Relaxed point defects in MgCaSeTe (P63mc)

Each is one defect in a periodic cell, named by the atoms that it adds and removes. Nearby atoms may have rearranged, and its site needn't be the most stable one. Unless it was free, the lattice is the bulk crystal's, which may come from another functional.

Mg in place of one Te atom (Ca14Mg15Se14Te13, charge +2), relaxed in r2SCAN+rVV10:
56
Lattice="-8.336 -7.2192 0 -10.42 3.6096 0 0 0 -13.7411" pbc="T T T"
Se -14.564 -3.628 -12.292
Se -10.418 -3.625 -12.27
Se -6.273 -3.619 -12.267
Se -12.507 -0.01 -12.267
Se -8.344 0.023 -12.291
Se -4.194 -0.026 -12.301
Se -10.419 3.609 -12.274
Ca -10.475 -6.061 -10.68
Ca -16.621 -2.444 -10.67
Ca -8.344 -2.349 -10.67
Ca -12.503 -2.421 -10.587
Ca -4.179 -2.417 -10.599
Ca -10.419 1.207 -10.582
Ca -6.25 1.19 -10.589
Te -12.437 -4.845 -8.571
Te -10.412 -1.252 -8.583
Te -6.282 -1.258 -8.57
Te -14.643 -1.203 -8.586
Te -2.071 -1.157 -8.592
Te -8.328 2.453 -8.579
Mg -8.368 -4.801 -8.191
Mg -12.487 -2.41 -6.89
Mg -4.176 -2.44 -6.883
Mg -10.439 1.218 -6.891
Mg -6.247 1.19 -6.876
Mg -10.709 -6.21 -6.723
Mg -16.38 -2.57 -6.729
Mg -8.342 -2.065 -6.721
Se -8.339 -7.14 -5.521
Se -10.333 -3.652 -5.516
Se -6.324 -3.652 -5.506
Se -14.487 -3.649 -5.353
Se -12.506 -0.001 -5.44
Se -8.354 0.106 -5.352
Se -4.254 -0.071 -5.343
Ca -8.329 -4.814 -3.673
Ca -14.576 -1.187 -3.68
Ca -10.44 -1.201 -3.68
Ca -2.078 -1.224 -3.676
Ca -12.458 -4.837 -3.643
Ca -6.293 -1.23 -3.637
Ca -8.334 2.454 -3.642
Te -10.398 -6.033 -1.698
Te -16.662 -2.383 -1.694
Te -12.496 -2.408 -1.71
Te -8.361 -2.407 -1.693
Te -4.177 -2.41 -1.706
Te -10.42 1.217 -1.709
Te -6.251 1.206 -1.71
Mg -12.504 -4.827 -0.038
Mg -8.337 -4.814 -0.017
Mg -14.568 -1.199 -0.024
Mg -10.442 -1.193 -0.024
Mg -6.266 -1.199 -0.034
Mg -2.087 -1.232 -0.026
Mg -8.326 2.408 -0.033

Mg in place of one Te atom (Ca14Mg15Se14Te13, charge -2, atomic moments summing to 0.6 μB), relaxed in r2SCAN+rVV10:
56
Lattice="-8.336 -7.2192 0 -10.42 3.6096 0 0 0 -13.7411" pbc="T T T"
Mg -8.331 -4.812 -13.735
Mg -14.605 -1.21 -13.739
Mg -6.249 -1.221 -13.731
Mg -8.34 2.401 -13.734
Se -14.622 -3.602 -12.276
Se -10.465 -3.569 -12.333
Se -6.22 -3.596 -12.318
Se -12.512 -0.005 -12.285
Se -8.324 -0.034 -12.279
Se -4.143 0.013 -12.276
Se -10.411 3.55 -12.332
Ca -10.341 -5.967 -10.566
Ca -4.151 -2.401 -10.55
Ca -10.413 1.178 -10.553
Ca -8.34 -2.488 -10.535
Ca -16.768 -2.369 -10.512
Ca -12.531 -2.401 -10.543
Ca -6.234 1.201 -10.548
Te -12.5 -4.793 -8.596
Te -14.592 -1.197 -8.588
Te -10.433 -1.192 -8.576
Te -6.204 -1.205 -8.592
Te -2.073 -1.208 -8.599
Te -8.332 2.355 -8.6
Mg -8.368 -4.801 -8.453
Mg -16.743 -2.431 -6.869
Mg -12.512 -2.409 -6.889
Mg -4.158 -2.419 -6.893
Mg -10.425 1.201 -6.894
Mg -6.23 1.206 -6.921
Mg -10.392 -6.047 -6.832
Mg -8.316 -2.392 -6.841
Se -14.632 -3.616 -5.426
Se -12.517 -0.006 -5.419
Se -8.309 -0.034 -5.41
Se -4.146 0.023 -5.414
Se -6.161 -3.555 -5.32
Se -10.535 -3.537 -5.327
Se -10.424 3.442 -5.296
Ca -8.339 -4.819 -3.831
Ca -12.529 -4.789 -3.684
Ca -14.576 -1.202 -3.696
Ca -10.431 -1.187 -3.686
Ca -6.222 -1.195 -3.681
Ca -2.097 -1.243 -3.673
Ca -8.33 2.367 -3.671
Te -10.409 -6.005 -1.726
Te -16.687 -2.401 -1.732
Te -12.528 -2.393 -1.699
Te -8.332 -2.422 -1.729
Te -4.158 -2.406 -1.683
Te -10.42 1.186 -1.685
Te -6.242 1.202 -1.681
Mg -12.502 -4.791 -0.002
Mg -10.425 -1.21 -0.005
Mg -2.084 -1.206 -0.002

Mg in place of one Te atom (Ca14Mg15Se14Te13, charge -4), relaxed in r2SCAN+rVV10:
56
Lattice="-8.336 -7.2192 0 -10.42 3.6096 0 0 0 -13.7411" pbc="T T T"
Mg -12.466 -4.802 -13.739
Mg -8.33 -4.809 -13.733
Mg -6.265 -1.251 -13.736
Se -14.63 -3.594 -12.308
Se -10.43 -3.566 -12.318
Se -6.222 -3.599 -12.313
Se -8.307 -0.062 -12.301
Se -12.512 0.005 -12.322
Se -4.091 0.031 -12.296
Se -10.394 3.57 -12.343
Ca -12.545 -2.392 -10.572
Ca -4.12 -2.382 -10.552
Ca -10.412 1.181 -10.585
Ca -6.202 1.2 -10.576
Ca -10.293 -5.932 -10.474
Ca -16.748 -2.403 -10.466
Ca -8.326 -2.47 -10.445
Te -12.519 -4.739 -8.609
Te -14.577 -1.192 -8.611
Te -6.15 -1.166 -8.636
Te -2.055 -1.202 -8.61
Te -10.488 -1.13 -8.625
Te -8.304 2.264 -8.636
Mg -8.285 -4.78 -8.359
Mg -10.365 -5.964 -6.867
Mg -16.721 -2.558 -6.925
Mg -12.519 -2.373 -6.9
Mg -8.398 -2.377 -6.945
Mg -4.164 -2.415 -6.905
Mg -10.432 1.198 -6.913
Mg -6.205 1.18 -6.925
Se -14.653 -3.654 -5.435
Se -8.304 -0.067 -5.426
Se -12.539 0.007 -5.424
Se -4.155 0.024 -5.421
Se -6.107 -3.57 -5.343
Se -10.676 -3.443 -5.293
Se -10.403 3.322 -5.285
Ca -8.373 -4.825 -4.062
Ca -12.548 -4.794 -3.678
Ca -14.57 -1.226 -3.709
Ca -10.442 -1.156 -3.678
Ca -6.226 -1.219 -3.711
Ca -2.106 -1.24 -3.681
Ca -8.32 2.336 -3.663
Te -10.391 -5.995 -1.763
Te -8.34 -2.457 -1.773
Te -16.719 -2.398 -1.772
Te -12.535 -2.39 -1.681
Te -4.163 -2.408 -1.695
Te -10.427 1.187 -1.67
Te -6.236 1.18 -1.674
Mg -14.631 -1.212 -0.013
Mg -10.401 -1.221 0.001
Mg -2.089 -1.182 -0.006
Mg -8.339 2.407 0.001

Mg in place of one Te atom (Ca14Mg15Se14Te13, charge +1, atomic moments summing to 0.3 μB), relaxed in r2SCAN+rVV10:
56
Lattice="-8.336 -7.2192 0 -10.42 3.6096 0 0 0 -13.7411" pbc="T T T"
Se -14.57 -3.63 -12.286
Se -10.46 -3.593 -12.326
Se -6.234 -3.598 -12.319
Se -12.509 -0.011 -12.257
Se -8.333 0.015 -12.28
Se -4.193 -0.016 -12.292
Se -10.421 3.57 -12.323
Ca -10.431 -6.023 -10.719
Ca -16.664 -2.416 -10.708
Ca -8.349 -2.412 -10.702
Ca -12.516 -2.42 -10.56
Ca -4.172 -2.403 -10.575
Ca -10.413 1.194 -10.56
Ca -6.249 1.189 -10.559
Te -12.412 -4.853 -8.562
Te -10.4 -1.281 -8.565
Te -6.301 -1.277 -8.564
Te -14.677 -1.194 -8.577
Te -2.044 -1.126 -8.583
Te -8.338 2.477 -8.575
Mg -8.34 -4.838 -8.479
Mg -12.522 -2.414 -6.882
Mg -4.166 -2.41 -6.876
Mg -10.421 1.201 -6.875
Mg -6.246 1.193 -6.882
Mg -10.538 -6.117 -6.693
Mg -16.566 -2.474 -6.703
Mg -8.335 -2.243 -6.688
Se -14.555 -3.628 -5.387
Se -10.403 -3.616 -5.404
Se -6.259 -3.601 -5.386
Se -12.509 -0.001 -5.443
Se -8.334 0.045 -5.378
Se -4.203 -0.026 -5.373
Se -10.423 3.586 -5.379
Ca -12.488 -4.812 -3.661
Ca -8.333 -4.817 -3.672
Ca -14.577 -1.188 -3.683
Ca -10.438 -1.198 -3.683
Ca -6.256 -1.209 -3.65
Ca -2.081 -1.23 -3.672
Ca -8.336 2.414 -3.65
Te -10.418 -6.027 -1.699
Te -16.661 -2.399 -1.699
Te -12.507 -2.396 -1.712
Te -8.347 -2.395 -1.699
Te -4.165 -2.405 -1.701
Te -10.422 1.196 -1.703
Te -6.246 1.206 -1.699
Mg -12.511 -4.806 -0.035
Mg -8.336 -4.813 -0.037
Mg -14.569 -1.196 -0.024
Mg -10.445 -1.193 -0.023
Mg -6.253 -1.201 -0.026
Mg -2.086 -1.233 -0.024
Mg -8.335 2.394 -0.027

Mg in place of one Te atom (Ca14Mg15Se14Te13, charge -1, atomic moments summing to 0.3 μB), relaxed in r2SCAN+rVV10:
56
Lattice="-8.336 -7.2192 0 -10.42 3.6096 0 0 0 -13.7411" pbc="T T T"
Mg -6.249 -1.211 -13.738
Se -14.609 -3.605 -12.29
Se -10.468 -3.579 -12.328
Se -6.231 -3.593 -12.326
Se -12.514 -0.01 -12.289
Se -8.328 -0.009 -12.288
Se -4.157 0.004 -12.29
Se -10.422 3.558 -12.336
Ca -10.365 -5.996 -10.595
Ca -16.737 -2.389 -10.594
Ca -12.533 -2.401 -10.56
Ca -8.344 -2.432 -10.583
Ca -4.162 -2.401 -10.572
Ca -10.42 1.182 -10.573
Ca -6.232 1.204 -10.569
Te -12.456 -4.805 -8.586
Te -14.65 -1.205 -8.574
Te -10.454 -1.199 -8.574
Te -6.222 -1.188 -8.595
Te -2.084 -1.216 -8.593
Te -8.336 2.402 -8.595
Mg -8.374 -4.754 -8.458
Mg -12.519 -2.416 -6.885
Mg -4.174 -2.426 -6.893
Mg -10.422 1.2 -6.895
Mg -6.215 1.218 -6.914
Mg -10.403 -6.115 -6.805
Mg -16.716 -2.469 -6.8
Mg -8.313 -2.311 -6.831
Se -14.593 -3.631 -5.398
Se -10.458 -3.589 -5.368
Se -12.513 -0.012 -5.42
Se -8.318 0.007 -5.396
Se -4.162 -0.014 -5.392
Se -6.211 -3.586 -5.344
Se -10.417 3.506 -5.312
Ca -12.502 -4.809 -3.684
Ca -8.337 -4.812 -3.732
Ca -14.578 -1.203 -3.687
Ca -10.428 -1.204 -3.692
Ca -6.236 -1.204 -3.67
Ca -2.087 -1.242 -3.663
Ca -8.324 2.38 -3.65
Te -10.411 -6.013 -1.704
Te -16.679 -2.399 -1.7
Te -12.513 -2.399 -1.704
Te -8.335 -2.414 -1.706
Te -4.165 -2.405 -1.689
Te -10.419 1.181 -1.683
Te -6.234 1.201 -1.68
Mg -12.496 -4.793 -0.005
Mg -8.34 -4.805 -0.007
Mg -14.597 -1.204 -0.009
Mg -10.428 -1.219 -0.011
Mg -2.088 -1.21 -0.005
Mg -8.339 2.393 -0.001

Mg in place of one Te atom (Ca14Mg15Se14Te13, charge -3, atomic moments summing to 0.3 μB), relaxed in r2SCAN+rVV10:
56
Lattice="-8.336 -7.2192 0 -10.42 3.6096 0 0 0 -13.7411" pbc="T T T"
Mg -6.26 -1.235 -13.738
Mg -8.339 2.395 -13.738
Se -14.631 -3.591 -12.299
Se -10.447 -3.567 -12.319
Se -6.225 -3.592 -12.325
Se -12.515 -0.001 -12.313
Se -8.315 -0.049 -12.291
Se -4.114 0.03 -12.297
Se -10.406 3.558 -12.347
Ca -12.546 -2.389 -10.566
Ca -4.135 -2.393 -10.557
Ca -10.419 1.179 -10.578
Ca -6.218 1.216 -10.573
Ca -10.326 -5.972 -10.507
Ca -8.317 -2.479 -10.478
Ca -16.788 -2.363 -10.504
Te -12.516 -4.752 -8.615
Te -14.622 -1.207 -8.598
Te -10.479 -1.153 -8.606
Te -2.077 -1.249 -8.603
Te -6.161 -1.135 -8.644
Te -8.34 2.349 -8.616
Mg -8.368 -4.767 -8.396
Mg -10.378 -6.053 -6.889
Mg -16.746 -2.489 -6.852
Mg -12.519 -2.389 -6.896
Mg -8.327 -2.358 -6.943
Mg -4.175 -2.427 -6.908
Mg -10.429 1.191 -6.9
Mg -6.211 1.211 -6.933
Se -14.637 -3.631 -5.43
Se -12.529 -0.007 -5.423
Se -8.286 -0.049 -5.433
Se -4.135 0.014 -5.427
Se -6.128 -3.574 -5.327
Se -10.595 -3.491 -5.334
Se -10.387 3.363 -5.284
Ca -8.36 -4.823 -3.957
Ca -12.523 -4.794 -3.698
Ca -2.09 -1.252 -3.681
Ca -14.565 -1.219 -3.697
Ca -10.424 -1.179 -3.7
Ca -6.212 -1.213 -3.703
Ca -8.308 2.338 -3.662
Te -10.392 -6.003 -1.758
Te -16.7 -2.408 -1.758
Te -8.331 -2.439 -1.763
Te -12.517 -2.398 -1.698
Te -4.156 -2.407 -1.693
Te -10.416 1.172 -1.681
Te -6.226 1.188 -1.683
Mg -12.47 -4.797 -0.004
Mg -8.333 -4.805 -0.004
Mg -14.613 -1.209 -0.016
Mg -10.406 -1.225 -0.002
Mg -2.084 -1.194 -0.014

One Ca vacancy (Ca27Mg28Se28Te28, charge -2), relaxed in r2SCAN+rVV10:
111
Lattice="0 -14.4383 0 -14.588 3.6096 0 -6.252 -3.6096 -13.7411" pbc="T T T"
Se -16.661 -14.435 -12.292
Se -8.336 -14.433 -12.289
Se -18.756 -10.829 -12.287
Se -14.594 -10.822 -12.281
Se -10.416 -10.824 -12.28
Se -6.253 -10.829 -12.289
Se -12.505 -7.231 -12.255
Se -18.753 -3.614 -12.285
Se -14.59 -3.609 -12.258
Se -10.414 -3.607 -12.267
Se -6.247 -3.614 -12.289
Se -12.501 -14.407 -12.248
Se -16.698 -7.234 -12.243
Se -8.308 -7.234 -12.248
Ca -18.746 -13.238 -10.573
Ca -14.588 -13.227 -10.561
Ca -10.405 -13.231 -10.553
Ca -6.251 -13.23 -10.568
Ca -12.506 -9.629 -10.563
Ca -8.33 -9.628 -10.556
Ca -18.768 -6.01 -10.557
Ca -14.584 -6.02 -10.569
Ca -10.422 -6.012 -10.575
Ca -6.242 -6.007 -10.554
Ca -16.666 -2.402 -10.579
Ca -12.498 -2.411 -10.576
Ca -8.336 -2.408 -10.577
Ca -16.68 -9.634 -10.548
Te -6.247 -15.64 -8.598
Te -16.672 -12.051 -8.58
Te -12.49 -12.038 -8.552
Te -8.317 -12.023 -8.58
Te -4.185 -12.023 -8.579
Te -14.597 -8.433 -8.551
Te -10.421 -8.424 -8.561
Te -16.672 -4.809 -8.568
Te -12.506 -4.818 -8.561
Te -8.346 -4.801 -8.587
Te -4.148 -4.802 -8.588
Te -14.581 -1.207 -8.565
Te -10.413 -1.222 -8.587
Te -6.251 -8.406 -8.547
Mg -10.365 -13.268 -6.862
Mg -14.59 -13.236 -6.871
Mg -16.723 -9.657 -6.859
Mg -12.501 -9.639 -6.866
Mg -8.334 -9.63 -6.867
Mg -4.168 -9.63 -6.87
Mg -14.598 -6.022 -6.877
Mg -10.4 -6.007 -6.881
Mg -6.251 -5.952 -6.864
Mg -16.684 -2.396 -6.881
Mg -12.484 -2.397 -6.882
Mg -6.248 -13.313 -6.805
Mg -8.265 -2.367 -6.812
Mg -4.235 -2.367 -6.806
Se -8.383 -14.409 -5.463
Se -4.117 -14.41 -5.459
Se -6.25 -3.666 -5.463
Se -14.581 -10.842 -5.395
Se -10.41 -10.823 -5.398
Se -6.25 -10.823 -5.404
Se -16.676 -7.212 -5.398
Se -12.507 -7.22 -5.403
Se -8.344 -7.213 -5.4
Se -4.156 -7.213 -5.403
Se -14.584 -3.612 -5.412
Se -10.419 -3.611 -5.412
Se -16.669 -0.002 -5.41
Se -12.503 -0.013 -5.402
Ca -8.297 -12.101 -3.694
Ca -4.202 -12.1 -3.694
Ca -12.491 -12.043 -3.699
Ca -14.597 -8.431 -3.698
Ca -10.412 -8.421 -3.697
Ca -6.249 -8.411 -3.7
Ca -2.088 -8.418 -3.698
Ca -12.496 -4.809 -3.698
Ca -8.29 -4.745 -3.695
Ca -4.208 -4.748 -3.694
Ca -14.585 -1.204 -3.699
Ca -10.337 -1.199 -3.695
Ca -2.16 -1.201 -3.693
Te -6.248 -13.236 -1.679
Te -2.077 -13.232 -1.688
Te -12.501 -9.626 -1.701
Te -8.332 -9.626 -1.709
Te -4.164 -9.628 -1.711
Te -14.582 -6.016 -1.701
Te -10.414 -6.015 -1.709
Te -6.249 -6.02 -1.689
Te -2.083 -6.015 -1.709
Te -12.499 -2.402 -1.709
Te -8.329 -2.405 -1.675
Te -4.163 -2.409 -1.676
Te -14.586 1.207 -1.71
Te -10.416 1.206 -1.689
Mg -6.245 -1.202 -0.172
Mg -8.277 -12.049 -0.032
Mg -4.219 -12.049 -0.031
Mg -14.591 -8.426 -0.011
Mg -10.408 -8.419 -0.021
Mg -6.249 -8.425 -0.015
Mg -2.094 -8.418 -0.022
Mg -12.491 -4.804 -0.018
Mg -8.343 -4.757 -0.028
Mg -4.155 -4.76 -0.029
Mg -14.589 -1.199 -0.022
Mg -10.373 -1.239 -0.029
Mg -2.124 -1.241 -0.03
Mg -12.502 2.398 -0.017

One Mg vacancy (Ca28Mg27Se28Te28, charge -2), relaxed in r2SCAN+rVV10:
111
Lattice="0 -14.4383 0 -14.588 3.6096 0 -6.252 -3.6096 -13.7411" pbc="T T T"
Se -16.674 -14.442 -12.287
Se -12.532 -14.438 -12.296
Se -14.573 -10.823 -12.298
Se -10.436 -10.814 -12.298
Se -6.256 -10.825 -12.288
Se -16.656 -7.204 -12.298
Se -12.51 -7.212 -12.292
Se -8.351 -7.239 -12.292
Se -18.752 -3.63 -12.292
Se -14.59 -3.606 -12.286
Se -10.437 -3.615 -12.283
Se -8.472 -14.365 -12.23
Se -18.629 -10.754 -12.233
Se -6.26 -3.764 -12.225
Ca -6.255 -13.288 -10.674
Ca -18.804 -13.21 -10.672
Ca -8.3 -2.385 -10.672
Ca -14.603 -13.225 -10.588
Ca -10.471 -13.21 -10.567
Ca -16.633 -9.599 -10.564
Ca -12.504 -9.619 -10.582
Ca -8.339 -9.639 -10.588
Ca -6.257 -6.071 -10.561
Ca -18.754 -6.03 -10.586
Ca -14.586 -6.009 -10.579
Ca -10.416 -6.014 -10.58
Ca -16.684 -2.4 -10.585
Ca -12.506 -2.396 -10.584
Te -6.26 -15.648 -8.6
Te -16.685 -12.03 -8.589
Te -12.527 -12.017 -8.56
Te -8.331 -12.044 -8.595
Te -4.175 -12.043 -8.587
Te -6.251 -8.451 -8.561
Te -14.578 -8.411 -8.561
Te -10.414 -8.43 -8.575
Te -16.673 -4.81 -8.576
Te -12.51 -4.804 -8.575
Te -8.341 -4.809 -8.575
Te -4.174 -4.806 -8.583
Te -14.591 -1.194 -8.582
Te -10.418 -1.209 -8.588
Mg -14.612 -13.215 -6.879
Mg -10.418 -13.239 -6.902
Mg -6.255 -13.238 -6.914
Mg -8.333 -9.653 -6.89
Mg -4.157 -9.653 -6.879
Mg -16.673 -9.625 -6.884
Mg -12.512 -9.614 -6.864
Mg -14.589 -6.02 -6.869
Mg -10.428 -6.018 -6.883
Mg -6.254 -6.021 -6.897
Mg -16.684 -2.391 -6.894
Mg -12.499 -2.39 -6.893
Mg -8.344 -2.406 -6.908
Mg -4.17 -2.403 -6.914
Se -4.192 -14.45 -5.438
Se -14.595 -10.816 -5.405
Se -10.408 -10.841 -5.436
Se -6.254 -10.845 -5.403
Se -16.668 -7.224 -5.41
Se -12.51 -7.22 -5.405
Se -8.344 -7.227 -5.421
Se -4.166 -7.22 -5.417
Se -14.592 -3.591 -5.444
Se -10.43 -3.607 -5.41
Se -6.254 -3.604 -5.424
Se -16.678 0.006 -5.408
Se -12.51 0.01 -5.415
Se -8.336 -0.004 -5.416
Ca -4.154 -12.061 -3.683
Ca -12.492 -12.006 -3.683
Ca -8.342 -12.035 -3.684
Ca -10.437 -8.45 -3.685
Ca -6.26 -8.424 -3.71
Ca -2.056 -8.423 -3.688
Ca -12.54 -4.811 -3.686
Ca -8.338 -4.814 -3.714
Ca -4.167 -4.811 -3.697
Ca -14.59 -1.209 -3.698
Ca -10.431 -1.197 -3.695
Ca -6.249 -1.201 -3.691
Ca -2.106 -1.175 -3.682
Ca -14.594 -8.423 -3.568
Te -2.116 -13.252 -1.725
Te -6.257 -13.224 -1.692
Te -12.481 -9.644 -1.729
Te -8.335 -9.61 -1.699
Te -4.187 -9.615 -1.727
Te -14.589 -5.985 -1.729
Te -10.412 -6.008 -1.729
Te -6.255 -6.015 -1.717
Te -2.091 -6.025 -1.701
Te -12.498 -2.414 -1.698
Te -8.335 -2.404 -1.71
Te -4.165 -2.414 -1.69
Te -14.591 1.187 -1.72
Te -10.431 1.197 -1.689
Mg -8.35 -12.017 -0.022
Mg -4.085 -12.007 -0.022
Mg -2.06 -8.51 -0.024
Mg -10.51 -8.403 -0.026
Mg -6.252 -8.423 -0.019
Mg -12.533 -4.9 -0.023
Mg -8.345 -4.818 -0.026
Mg -4.165 -4.819 -0.02
Mg -14.591 -1.211 -0.023
Mg -10.429 -1.205 -0.016
Mg -6.245 -1.192 -0.024
Mg -2.029 -1.137 -0.019
Mg -12.573 2.473 -0.018
